Relaxed surfaces of Ga3Hf10C6SnPb (P3m1)

Miller indices refer to the conventional cell with roughly a = 3.3 Å, c = 36.6 Å. A slab's termination, or an adsorbate's site, needn't be the most stable one. Unless it was free, the lattice is the bulk crystal's, which may come from another functional.

A (0001) slab (6 C, 3 Ga, 10 Hf, 1 Pb and 1 Sn atoms), relaxed in r2SCAN with the first 15 atoms held:
21
Lattice="3.2988 0 0 -1.6494 2.8569 0 0 0 48.4606" pbc="T T F"
Hf 0 1.905 12.565
C 1.649 0.952 13.953
Hf 0 0 15.116
Ga 0 1.905 17.356
Hf 0 0 19.574
C 1.649 0.952 20.819
Hf 0 1.905 22.059
Ga 0 0 24.288
Hf 0 1.905 26.518
C 1.649 0.952 27.758
Hf 0 0 29.003
Ga 0 1.905 31.219
Hf 0 0 33.453
C 1.649 0.952 34.62
Hf 0 1.905 36.011
Pb 0 1.905 7.316
Hf 1.649 0.952 10.018
C 0 0 11.178
C 0 0 37.392
Hf 1.649 0.952 38.557
Sn 0 1.905 41.149

A (10-10) slab (24 C, 12 Ga, 40 Hf, 4 Pb and 4 Sn atoms), relaxed in r2SCAN with the first 42 atoms held:
84
Lattice="3.2988 0 0 0 36.5076 0 0 0 29.2843" pbc="T T F"
Ga 0 -0.004 12.261
Hf 0 4.711 12.261
Hf 0 9.161 12.261
C 0 13.09 12.261
C 0 23.401 12.261
Hf 0 27.332 12.261
Hf 0 31.79 12.261
Hf 1.649 2.226 13.214
Ga 1.649 6.927 13.214
Hf 1.649 11.719 13.214
Sn 1.649 16.669 13.214
Pb 1.649 19.716 13.214
Hf 1.649 24.781 13.214
Ga 1.649 29.572 13.214
Hf 1.649 34.274 13.214
C 0 3.466 14.166
C 0 10.328 14.166
Hf 0 14.27 14.166
Hf 0 22.239 14.166
C 0 26.169 14.166
C 0 33.035 14.166
Ga 1.649 -0.004 15.118
Hf 1.649 4.711 15.118
Hf 1.649 9.161 15.118
C 1.649 13.09 15.118
C 1.649 23.401 15.118
Hf 1.649 27.332 15.118
Hf 1.649 31.79 15.118
Hf 0 2.226 16.071
Ga 0 6.927 16.071
Hf 0 11.719 16.071
Sn 0 16.669 16.071
Pb 0 19.716 16.071
Hf 0 24.781 16.071
Ga 0 29.572 16.071
Hf 0 34.274 16.071
C 1.649 3.466 17.023
C 1.649 10.328 17.023
Hf 1.649 14.27 17.023
Hf 1.649 22.239 17.023
C 1.649 26.169 17.023
C 1.649 33.035 17.023
Pb 1.649 19.792 7.23
Sn 1.649 16.614 7.449
Hf 0 14.271 8.58
Hf 0 22.261 8.564
C 1.649 13.068 9.373
C 1.649 23.431 9.354
Ga 1.649 -0.003 9.864
Pb 0 19.696 10.196
Sn 0 16.705 10.313
Hf 0 2.242 10.476
Hf 0 11.755 10.473
Hf 0 24.741 10.481
Hf 0 34.259 10.476
C 1.649 3.514 11.264
C 1.649 10.332 11.302
Hf 1.649 14.318 11.336
Hf 1.649 22.182 11.33
C 1.649 26.166 11.301
C 1.649 32.988 11.264
Ga 0 36.504 17.933
Hf 0 4.735 17.959
Hf 0 9.126 17.964
C 0 13.117 17.976
C 0 23.372 17.972
Hf 0 27.371 17.964
Hf 0 31.765 17.958
Hf 1.649 11.699 18.795
Hf 1.649 24.801 18.796
Hf 1.649 2.214 18.869
Ga 1.649 6.935 18.942
Ga 1.649 29.565 18.94
Hf 1.649 34.285 18.87
C 0 3.409 19.892
C 0 10.399 19.883
C 0 26.095 19.882
C 0 33.089 19.892
Hf 1.649 4.667 20.692
Hf 1.649 9.22 20.707
Hf 1.649 27.279 20.705
Hf 1.649 31.831 20.692
Ga 0 6.931 21.308
Ga 0 29.568 21.309

A (10-11) slab (24 C, 12 Ga, 40 Hf, 4 Pb and 4 Sn atoms), relaxed in r2SCAN with the first 48 atoms held:
84
Lattice="3.2988 0 0 1.6494 36.6192 0 0 0 29.9449" pbc="T T F"
Sn 1.649 16.098 11.812
Hf 3.299 31.247 12.043
Pb 1.649 19.136 12.05
C 3.299 9.702 12.267
Hf 1.649 24.186 12.445
Ga 3.299 35.947 12.41
Hf 3.299 13.633 12.575
Hf 1.649 4.028 12.778
Ga 1.649 28.962 12.819
Hf 1.649 8.465 13.125
Hf 3.299 21.577 13.196
Hf 1.649 33.65 13.186
C 1.649 12.381 13.432
Hf 3.299 1.476 13.534
C 3.299 25.495 13.503
Ga 3.299 6.163 13.9
C 3.299 32.34 14.039
C 1.649 22.661 14.236
Hf 3.299 10.941 14.274
Hf 1.649 26.58 14.543
C 1.649 2.638 14.58
Sn 3.299 15.875 14.66
Pb 3.299 18.913 14.898
Hf 1.649 31.024 14.891
C 1.649 9.479 15.115
Hf 3.299 23.963 15.293
Ga 1.649 35.724 15.259
Hf 1.649 13.41 15.423
Hf 3.299 3.806 15.626
Ga 3.299 28.739 15.667
Hf 3.299 8.242 15.974
Hf 1.649 21.354 16.044
Hf 3.299 33.427 16.034
C 3.299 12.158 16.28
Hf 1.649 1.253 16.382
C 1.649 25.272 16.351
Ga 1.649 5.94 16.749
C 1.649 32.117 16.887
Hf 1.649 10.718 17.122
C 3.299 22.438 17.084
C 3.299 2.415 17.428
Hf 3.299 26.357 17.391
Sn 1.649 15.652 17.509
Pb 1.649 18.69 17.746
Hf 3.299 30.801 17.739
C 3.299 9.257 17.963
Hf 1.649 23.74 18.141
Ga 3.299 35.501 18.107
Hf 3.299 22.076 7.705
C 1.649 23.172 8.52
Pb 3.299 19.29 8.613
Sn 3.299 16.195 8.946
Hf 3.299 24.368 9.74
Hf 1.649 13.795 9.85
Ga 1.649 36.135 10.022
Hf 1.649 21.713 10.359
C 3.299 12.536 10.543
Hf 3.299 33.848 10.455
C 1.649 25.714 10.65
Hf 1.649 1.706 10.806
C 1.649 32.519 11.141
C 3.299 22.88 11.396
Hf 1.649 11.164 11.545
C 3.299 2.912 11.691
Hf 3.299 26.786 11.682
Hf 3.299 13.15 18.29
Hf 1.649 3.606 18.461
Ga 1.649 28.509 18.523
Hf 1.649 7.981 18.806
Hf 1.649 33.23 18.831
C 1.649 11.946 19.149
Hf 3.299 1.023 19.172
C 3.299 24.969 19.246
Ga 3.299 5.72 19.614
Hf 3.299 10.467 19.844
C 3.299 31.961 19.761
Hf 1.649 26.127 20.138
C 1.649 2.136 20.284
Hf 1.649 30.642 20.458
C 1.649 9.087 20.824
Ga 3.299 28.346 20.901
Hf 3.299 3.325 21.182
Hf 3.299 7.85 21.554
Ga 1.649 5.525 21.98

A (01-11) slab (24 C, 12 Ga, 40 Hf, 4 Pb and 4 Sn atoms), relaxed in r2SCAN with the first 54 atoms held:
84
Lattice="3.2988 0 0 -1.6494 36.6192 0 0 0 31.0822" pbc="T T F"
C 1.649 10.668 11.792
Hf 1.649 34.69 11.823
C 1.649 3.827 12.328
C 0 13.496 12.526
Hf 1.649 25.226 12.563
Hf 0 9.579 12.833
C 0 33.529 12.869
Pb 1.649 20.176 12.959
Hf 0 5.143 13.18
Sn 1.649 17.138 13.196
C 0 26.684 13.405
Ga 0 0.442 13.548
Hf 1.649 12.204 13.582
Hf 0 22.766 13.711
Hf 1.649 32.362 13.915
Ga 1.649 7.426 13.956
Hf 1.649 2.739 14.323
Hf 0 14.821 14.333
Hf 1.649 27.917 14.263
C 0 10.891 14.64
C 1.649 23.998 14.57
Hf 0 34.913 14.671
Ga 0 30.225 15.038
C 0 4.05 15.176
C 1.649 13.719 15.374
Hf 0 25.448 15.412
Hf 1.649 9.802 15.681
C 1.649 33.752 15.717
Pb 0 20.399 15.807
Hf 1.649 5.366 16.028
Sn 0 17.361 16.044
C 1.649 26.906 16.253
Ga 1.649 0.665 16.396
Hf 0 12.427 16.431
Hf 1.649 22.989 16.559
Ga 0 7.649 16.804
Hf 0 32.584 16.764
Hf 0 28.14 17.111
Hf 0 2.962 17.171
Hf 1.649 15.044 17.181
C 0 24.221 17.418
C 1.649 11.114 17.488
Hf 1.649 35.136 17.519
Ga 1.649 30.448 17.886
C 1.649 4.273 18.024
C 0 13.941 18.222
Hf 1.649 25.671 18.26
Hf 0 10.025 18.529
C 0 33.975 18.565
Pb 1.649 20.622 18.655
Hf 0 5.589 18.876
C 0 27.129 19.101
Ga 0 0.888 19.244
Hf 1.649 12.65 19.279
Sn 1.649 16.545 7.374
Hf 0 14.272 8.742
C 1.649 13.203 9.688
Pb 0 20.059 9.907
Sn 0 16.978 10.112
Hf 0 12.007 10.873
Hf 1.649 22.563 10.977
Ga 1.649 0.261 11.104
Hf 1.649 14.658 11.487
Hf 0 2.52 11.599
C 0 23.838 11.62
Hf 0 23.264 19.428
Hf 1.649 32.784 19.593
Ga 1.649 7.879 19.662
Hf 1.649 28.413 19.938
Hf 1.649 3.159 19.967
C 1.649 24.466 20.286
Hf 0 35.366 20.308
C 0 11.419 20.389
Ga 0 30.676 20.755
C 0 4.427 20.898
Hf 0 25.941 20.986
Hf 1.649 10.263 21.276
C 1.649 34.251 21.419
Hf 1.649 5.746 21.596
Ga 0 8.042 22.035
C 1.649 27.317 21.962
Hf 0 33.069 22.323
Hf 0 28.556 22.691
Ga 1.649 30.875 23.131
